Relaxed surfaces of NbRhSn (F-43m)

Miller indices refer to the conventional cell with roughly a = 6.1 Å. A slab's termination, or an adsorbate's site, needn't be the most stable one. Unless it was free, the lattice is the bulk crystal's, which may come from another functional.

A (111) slab (4 Nb, 4 Rh and 4 Sn atoms), relaxed in r2SCAN+rVV10 with the first 6 atoms held:
12
Lattice="4.3469 0 0 -2.1735 3.7645 0 0 0 27.2024" pbc="T T F"
Sn 2.173 1.255 10.939
Rh 0 0 11.827
Nb 0 2.51 12.714
Sn 0 0 14.489
Rh 0 2.51 15.376
Nb 2.173 1.255 16.263
Sn 0 2.51 7.536
Rh 2.173 1.255 8.321
Nb 0 0 9.116
Sn 0 2.51 18.046
Rh 2.173 1.255 18.971
Nb 0 0 19.678

A (110) slab (7 Nb, 7 Rh and 7 Sn atoms), relaxed in r2SCAN+rVV10:
21
Lattice="4.3469 0 0 0 6.1475 0 0 0 27.8208" pbc="T T F"
Sn 0 3.23 7.169
Nb 0 0.028 7.535
Rh 2.173 1.506 7.522
Nb 2.173 3.024 9.49
Rh 0 4.624 9.54
Sn 2.173 6.103 9.62
Rh 2.173 1.515 11.749
Sn 0 3.065 11.711
Nb 0 6.138 11.756
Nb 2.173 3.054 13.91
Rh 0 4.592 13.91
Sn 2.173 6.124 13.91
Rh 2.173 1.515 16.072
Sn 0 3.065 16.11
Nb 0 6.138 16.065
Sn 2.173 6.103 18.2
Nb 2.173 3.024 18.331
Rh 0 4.624 18.281
Nb 0 0.028 20.286
Rh 2.173 1.506 20.299
Sn 0 3.23 20.652

A (311) slab (16 Nb, 16 Rh and 16 Sn atoms), relaxed in r2SCAN+rVV10 with the first 18 atoms held:
48
Lattice="7.5291 0 0 2.5097 8.3237 0 0 0 29.1449" pbc="T T F"
Nb 1.255 1.892 12.487
Nb 2.51 6.054 12.487
Rh 6.274 2.648 12.951
Rh 7.529 6.81 12.951
Sn 3.765 3.405 13.414
Sn 5.019 7.567 13.414
Nb 5.019 0.757 14.341
Nb 6.274 4.919 14.341
Rh 2.51 1.513 14.804
Rh 3.765 5.675 14.804
Sn 7.529 2.27 15.268
Sn 8.784 6.432 15.268
Nb 2.51 3.784 16.194
Nb 3.765 7.945 16.194
Rh 6.274 0.378 16.658
Rh 7.529 4.54 16.658
Sn 3.765 1.135 17.121
Sn 5.019 5.297 17.121
Rh 1.21 1.907 7.53
Rh 2.465 6.069 7.53
Sn 6.279 2.647 7.891
Sn 7.533 6.809 7.891
Nb 7.528 0 8.781
Nb 8.783 4.162 8.781
Rh 5.116 0.728 9.302
Rh 6.371 4.89 9.302
Sn 2.59 1.489 9.693
Sn 3.845 5.651 9.693
Nb 5.014 3.028 10.616
Nb 6.269 7.19 10.616
Rh 2.503 3.785 11.101
Rh 3.758 7.947 11.101
Sn 6.285 0.375 11.59
Sn 7.539 4.537 11.59
Nb 6.295 2.642 18.01
Nb 7.55 6.804 18.01
Rh 3.814 3.391 18.55
Rh 5.069 7.552 18.55
Sn 1.327 4.14 19.056
Sn 2.582 8.302 19.056
Nb 4.972 0.771 19.791
Nb 6.227 4.933 19.791
Nb 2.459 1.529 20.01
Nb 3.714 5.691 20.01
Rh 7.19 2.373 20.288
Rh 8.445 6.535 20.288
Sn 4.589 3.157 21.288
Sn 5.844 7.319 21.288

A (100) slab (10 Nb, 10 Rh and 10 Sn atoms), relaxed in r2SCAN+rVV10:
30
Lattice="6.1475 0 0 0 6.1475 0 0 0 30.1487" pbc="T T F"
Rh 1.537 4.611 7.673
Sn 3.238 0.164 8.783
Sn 5.983 2.91 8.783
Nb 3.003 3.145 9.018
Nb 0.071 6.077 9.018
Rh 1.537 1.537 10.484
Rh 4.611 4.611 10.485
Sn 0 0 12.02
Nb 3.076 0.002 11.979
Sn 3.074 3.073 12.02
Nb 6.145 3.072 11.979
Rh 4.611 1.537 13.525
Rh 1.537 4.611 13.537
Nb 0.002 0 15.074
Sn 3.077 0 15.074
Nb 3.071 3.074 15.074
Sn 6.144 3.074 15.074
Rh 1.537 1.537 16.612
Rh 4.611 4.611 16.624
Sn 0 0 18.129
Sn 3.074 3.074 18.129
Nb 6.145 3.076 18.169
Nb 3.076 6.146 18.169
Rh 4.611 1.537 19.664
Rh 1.537 4.611 19.664
Nb 0.071 0.071 21.131
Nb 3.003 3.003 21.131
Sn 5.983 3.238 21.366
Sn 3.238 5.984 21.366
Rh 1.537 1.537 22.476

A (210) slab (20 Nb, 20 Rh and 20 Sn atoms), relaxed in r2SCAN+rVV10:
60
Lattice="6.1475 0 0 0 13.7462 0 0 0 28.5262" pbc="T T F"
Sn 0.608 7.277 7.626
Rh 1.46 4.9 8.209
Rh 4.436 11.686 8.263
Sn 6.125 2.8 8.391
Sn 2.905 9.458 8.586
Nb 3.073 2.825 8.814
Nb 6.014 9.711 8.873
Nb 4.64 0.669 9.235
Rh 1.625 0.781 9.467
Rh 4.76 7.672 9.533
Nb 0.06 5.477 10.111
Sn 3.175 5.603 10.059
Sn 0.159 12.364 10.086
Nb 3.092 12.27 10.152
Rh 4.641 3.404 10.75
Rh 1.553 10.275 10.871
Nb 0.082 1.405 11.437
Nb 3.139 8.247 11.501
Sn 3.103 1.391 11.582
Sn 0.084 8.219 11.58
Rh 4.671 13.072 12.132
Rh 1.621 6.165 12.211
Sn 0.048 4.112 12.855
Nb 3.133 4.148 12.87
Nb 0.04 11.004 12.886
Sn 3.139 10.995 12.897
Rh 1.601 2.078 13.613
Rh 4.663 8.929 13.599
Sn 0.045 0.002 14.229
Nb 3.124 0.005 14.266
Nb 0.05 6.868 14.26
Sn 3.119 6.871 14.298
Rh 4.675 4.795 14.914
Rh 1.589 11.69 14.927
Sn 0.065 9.624 15.629
Nb 3.114 9.616 15.64
Nb 0.059 2.725 15.656
Sn 3.121 2.761 15.672
Rh 4.695 0.708 16.315
Rh 1.597 7.547 16.394
Sn 0.029 5.482 16.944
Sn 3.158 12.401 16.946
Nb 0.065 12.373 17.025
Nb 3.156 5.468 17.089
Rh 4.627 10.344 17.655
Rh 1.567 3.469 17.776
Nb 3.134 1.396 18.415
Nb 0.018 8.35 18.374
Sn 3.232 8.255 18.44
Sn 0.101 1.27 18.467
Rh 1.686 12.947 18.994
Rh 4.698 6.092 19.06
Nb 1.566 6.204 19.291
Nb 0 4.048 19.712
Nb 2.94 10.908 19.653
Sn 5.979 11.161 19.94
Sn 3.051 4.073 20.136
Rh 4.534 1.973 20.317
Rh 1.362 8.933 20.263
Sn 3.681 13.343 20.9

A (331) slab (10 Nb, 10 Rh and 10 Sn atoms), relaxed in r2SCAN+rVV10 with the first 12 atoms held:
30
Lattice="4.3469 0 0 2.1735 9.4739 0 0 0 28.1781" pbc="T T F"
Sn 4.347 3.989 11.621
Rh 2.173 2.493 11.974
Nb 4.347 0.997 12.326
Sn 2.173 7.479 13.031
Rh 4.347 5.984 13.384
Nb 2.173 4.488 13.736
Sn 2.173 1.496 14.442
Rh 0 0 14.794
Nb 4.347 7.978 15.147
Sn 4.347 4.986 15.852
Rh 2.173 3.49 16.205
Nb 4.347 1.995 16.557
Sn 4.348 2.827 7.532
Rh 2.174 1.366 7.87
Nb 2.173 9.381 8.234
Sn 2.173 6.48 8.649
Rh 4.347 4.954 9.175
Nb 2.174 3.496 9.416
Sn 2.173 0.479 10.285
Rh 2.173 8.466 10.555
Nb 4.347 6.944 10.877
Sn 2.173 8.494 17.273
Rh 4.347 7.01 17.622
Nb 2.173 5.496 17.974
Sn 2.173 2.414 18.638
Rh 4.347 0.983 19.078
Nb 4.347 8.938 19.326
Sn 4.347 6.139 20.243
Rh 2.173 4.446 20.258
Nb 4.347 3.128 20.576
